Relaxed structures from a DFT study of the aqueous equilibrium [Ru(H2O)6]³⁺ + C4H5NO4²⁻ ⇌ [Ru(C4H5NO4)(H2O)3]⁺ + 3 H2O; ligand, in any protonation state: L-aspartate

They can include metastable forms and fragments. Learned potentials proposed many of the starting structures.

A dissolved species (4 C, 11 H, 1 N, 7 O and 1 Ru atoms, charge +1, doublet), relaxed in B3LYP-D4 in a continuum of water:
24
pbc="F F F"
Ru 0.662 0.388 0.53
N 0.192 -1.384 -0.413
C -0.632 -0.967 -1.575
C -2.063 -0.67 -1.115
C -2.278 0.34 0.01
O -1.27 0.81 0.698
O -3.428 0.694 0.273
C 0.021 0.273 -2.198
O 0.669 1.036 -1.353
O -0.099 0.543 -3.386
H 1.034 -1.877 -0.73
H -0.325 -2.05 0.172
H -0.668 -1.762 -2.332
H -2.663 -0.338 -1.974
H -2.519 -1.612 -0.768
O 0.696 -0.35 2.485
O 1.127 2.306 1.391
O 2.719 0.062 0.42
H 0.02 -1.01 2.717
H 0.703 0.309 3.201
H 0.362 2.716 1.831
H 1.428 2.962 0.739
H 3.256 0.412 1.152
H 3.053 -0.831 0.224

A dissolved species (4 C, 13 H, 1 N, 8 O and 1 Ru atoms, charge +1, doublet), relaxed in B3LYP-D4 in a continuum of water:
27
pbc="F F F"
Ru 0.838 -1.255 0.389
N 0.905 0.737 -0.155
C 0.008 1.556 0.713
C -0.793 2.601 -0.054
C -1.863 2.046 -0.961
O -2.632 2.997 -1.477
O -2.029 0.863 -1.221
C -0.867 0.666 1.608
O -0.535 -0.589 1.687
O -1.794 1.152 2.252
H 1.862 1.094 -0.084
H 0.646 0.834 -1.142
H 0.654 2.099 1.419
H -1.273 3.296 0.65
H -0.118 3.216 -0.672
O 2.311 -0.913 1.597
O -0.807 -1.561 -0.935
O 0.731 -3.323 1
O 2.16 -1.99 -1.09
H 0.999 -3.468 1.923
H -1.277 -0.723 -1.162
H 2.053 -2.934 -1.298
H 2.744 -1.742 1.857
H -3.299 2.602 -2.073
H -0.628 -2.036 -1.763
H 2.164 -1.519 -1.94
H -0.16 -3.706 0.93

A dissolved species (4 C, 11 H, 1 N, 7 O and 1 Ru atoms, charge +1, doublet), relaxed in B3LYP-D4 in a continuum of water:
24
pbc="F F F"
Ru 0.681 -0.109 -0.63
N 0.357 -0.12 1.405
C -1.059 -0.54 1.544
C -1.984 0.647 1.258
C -1.841 1.387 -0.069
O -0.83 1.154 -0.866
O -2.687 2.229 -0.371
C -1.311 -1.688 0.558
O -0.583 -1.646 -0.531
O -2.16 -2.546 0.761
H 0.976 -0.785 1.881
H 0.508 0.786 1.862
H -1.261 -0.901 2.561
H -1.829 1.404 2.046
H -3.031 0.325 1.345
O 2.048 1.47 -0.685
O 0.904 -0.174 -2.772
O 2.284 -1.439 -0.517
H 2.23 1.857 -1.559
H 1.894 2.211 -0.074
H 0.669 -1.035 -3.157
H 0.336 0.473 -3.225
H 2.654 -1.675 0.351
H 3.035 -1.285 -1.116

A dissolved species (4 C, 11 H, 1 N, 7 O and 1 Ru atoms, charge +1, doublet), relaxed in B3LYP-D4 in a continuum of water:
24
pbc="F F F"
Ru 0.061 -0.842 -0.346
N 0.385 0.242 1.377
C -0.667 1.287 1.35
C -0.258 2.411 0.392
C 0.083 2.057 -1.054
O 0.218 0.812 -1.43
O 0.248 2.971 -1.863
C -1.977 0.626 0.903
O -1.829 -0.391 0.091
O -3.072 1.052 1.248
H 1.315 0.672 1.441
H 0.285 -0.345 2.213
H -0.814 1.719 2.349
H 0.637 2.908 0.802
H -1.048 3.175 0.366
O -0.127 -2.646 0.683
O -0.479 -1.909 -2.14
O 2.053 -1.322 -0.753
H 2.723 -0.658 -0.514
H -0.414 -1.36 -2.94
H 0.155 -3.452 0.216
H 0.071 -2.692 -2.32
H 2.249 -1.6 -1.666
H 0.204 -2.715 1.595

A dissolved species (4 C, 11 H, 1 N, 7 O and 1 Ru atoms, charge +1, doublet), relaxed in B3LYP-D4 in a continuum of water:
24
pbc="F F F"
Ru 0.829 0.323 -0.077
N -0.413 -1.253 -0.546
C -1.757 -0.634 -0.658
C -2.338 -0.401 0.74
C -1.533 0.421 1.744
O -0.292 0.753 1.503
O -2.071 0.754 2.801
C -1.605 0.687 -1.423
O -0.454 1.289 -1.255
O -2.513 1.157 -2.098
H -0.146 -1.69 -1.435
H -0.425 -2.008 0.149
H -2.442 -1.287 -1.215
H -3.329 0.066 0.651
H -2.503 -1.383 1.215
O 2.077 -0.026 -1.709
O 2.145 -0.72 1.167
O 1.984 2.102 0.311
H 2.041 -0.885 -2.166
H 3.018 0.202 -1.608
H 2.207 -1.684 1.05
H 3.056 -0.385 1.242
H 2.888 1.934 0.629
H 1.577 2.668 0.99

A dissolved species (4 C, 13 H, 1 N, 8 O and 1 Ru atoms, charge +1, doublet), relaxed in B3LYP-D4 in a continuum of water:
27
pbc="F F F"
Ru 0.711 -0.706 0.282
N 0.061 1.256 0.435
C -1.233 1.606 -0.2
C -1.291 1.069 -1.633
C -1.438 -0.437 -1.766
O -0.71 -1.215 -1.004
O -2.211 -0.927 -2.59
C -2.453 1.2 0.66
O -3.57 1.509 0.205
O -2.251 0.622 1.776
H 0.026 1.518 1.427
H 0.784 1.859 0.026
H -1.282 2.705 -0.262
H -2.121 1.542 -2.169
H -0.362 1.356 -2.155
O 2.235 -0.347 1.667
O 1.384 -2.744 0.202
O 1.974 -0.228 -1.277
O -0.531 -1.204 1.795
H 2.898 -1.051 1.77
H 2.725 0.492 1.601
H 2.309 -2.853 -0.077
H 0.863 -3.293 -0.41
H 2.914 -0.46 -1.177
H 1.933 0.649 -1.697
H -1.238 -0.462 1.928
H -0.124 -1.455 2.641

A dissolved species (4 C, 13 H, 1 N, 8 O and 1 Ru atoms, charge +1, doublet), relaxed in B3LYP-D4 in a continuum of water:
27
pbc="F F F"
Ru 0.764 0.817 -0.649
N 0.729 -1.031 0.307
C -0.439 -1.339 1.159
C -0.808 -0.15 2.057
C -1.442 1.037 1.344
O -0.92 1.451 0.226
O -2.425 1.603 1.833
C -1.612 -1.838 0.327
O -1.619 -1.928 -0.889
O -2.635 -2.191 1.086
H 0.854 -1.782 -0.382
H 1.559 -1.088 0.908
H -0.179 -2.18 1.823
H -1.489 -0.484 2.848
H 0.115 0.201 2.547
O -0.332 0.003 -2.265
O 1.933 1.581 0.683
O 2.498 0.262 -1.785
O 0.788 2.712 -1.69
H -0.921 -0.73 -1.968
H 2.044 1.03 1.476
H 1.67 2.959 -2.016
H 2.348 -0.503 -2.368
H 0.506 3.455 -1.13
H -0.865 0.626 -2.786
H -3.376 -2.506 0.531
H 3.253 0.014 -1.224

A dissolved species (4 C, 11 H, 1 N, 7 O and 1 Ru atoms, charge +1, doublet), relaxed in B3LYP-D4 in a continuum of water:
24
pbc="F F F"
Ru -0.652 -0.696 0.531
N -0.982 1.161 -0.306
C -0.164 1.177 -1.545
C 1.302 1.489 -1.225
C 1.993 0.565 -0.26
O 1.441 -0.282 0.456
O 3.29 0.74 -0.204
C -0.302 -0.195 -2.226
O -0.526 -1.193 -1.419
O -0.165 -0.322 -3.439
H -0.745 1.962 0.289
H -1.976 1.265 -0.54
H -0.522 1.95 -2.238
H 1.892 1.52 -2.153
H 1.372 2.5 -0.785
O -0.562 -0.103 2.548
O -2.555 -0.985 0.598
O -0.227 -2.704 1.196
H 0 -2.783 2.138
H -1.064 0.698 2.776
H -2.771 -1.794 1.092
H -0.956 -3.332 1.054
H -0.814 -0.777 3.204
H 3.694 0.142 0.458

A dissolved species with 12 outer waters (4 C, 35 H, 1 N, 19 O and 1 Ru atoms, charge +1, doublet), relaxed in B3LYP-D4 in a continuum of water:
60
pbc="F F F"
Ru -0.223 -0.749 -0.009
N -0.226 -0.778 2.057
C -1.56 -1.309 2.419
C -2.608 -0.192 2.341
C -2.679 0.64 1.069
O -1.854 0.44 0.084
O -3.545 1.522 0.986
C -1.91 -2.459 1.469
O -1.383 -2.365 0.271
O -2.656 -3.374 1.798
H 0.515 -1.385 2.424
H -0.085 0.16 2.481
H -1.56 -1.704 3.444
H -2.43 0.519 3.163
H -3.611 -0.612 2.513
O 1.03 0.907 -0.19
O -0.381 -0.764 -2.16
O 1.4 -1.985 -0.147
H 1.388 1.018 -1.11
H 0.614 1.787 0.086
H -0.211 -1.654 -2.591
H -1.265 -0.417 -2.463
H 1.978 -2.048 0.669
H 1.977 -1.93 -0.959
O 2.76 -1.924 2.1
H 3.545 -2.483 2.197
H 3.095 -1.001 1.978
O 0.359 -3.073 -3.213
H 1.299 -2.892 -3.013
H 0.054 -3.709 -2.52
O 2.697 2.085 3.793
H 3.058 2.982 3.745
H 2.993 1.642 2.961
O -2.748 0.404 -2.543
H -2.621 1.303 -2.92
H -2.667 0.543 -1.577
O 0.001 1.912 3.116
H -0.071 2.405 2.271
H 0.936 2.035 3.398
O 2.81 -1.844 -2.398
H 2.692 -0.901 -2.654
H 3.765 -2.005 -2.37
O 1.811 0.699 -2.746
H 0.932 0.254 -2.816
H 1.84 1.377 -3.437
O -2.452 3.603 -0.525
H -2.947 2.859 -0.113
H -2.433 3.411 -1.487
O -0.061 3.14 0.584
H -0.934 3.349 0.143
H 0.488 3.934 0.493
O -0.755 -4.607 -1.231
H -0.139 -5.133 -0.7
H -1.02 -3.86 -0.648
O 3.259 0.688 1.496
H 4.057 0.898 0.988
H 2.507 0.79 0.867
O -2.336 3.062 -3.3
H -3.003 3.514 -3.84
H -1.487 3.271 -3.723
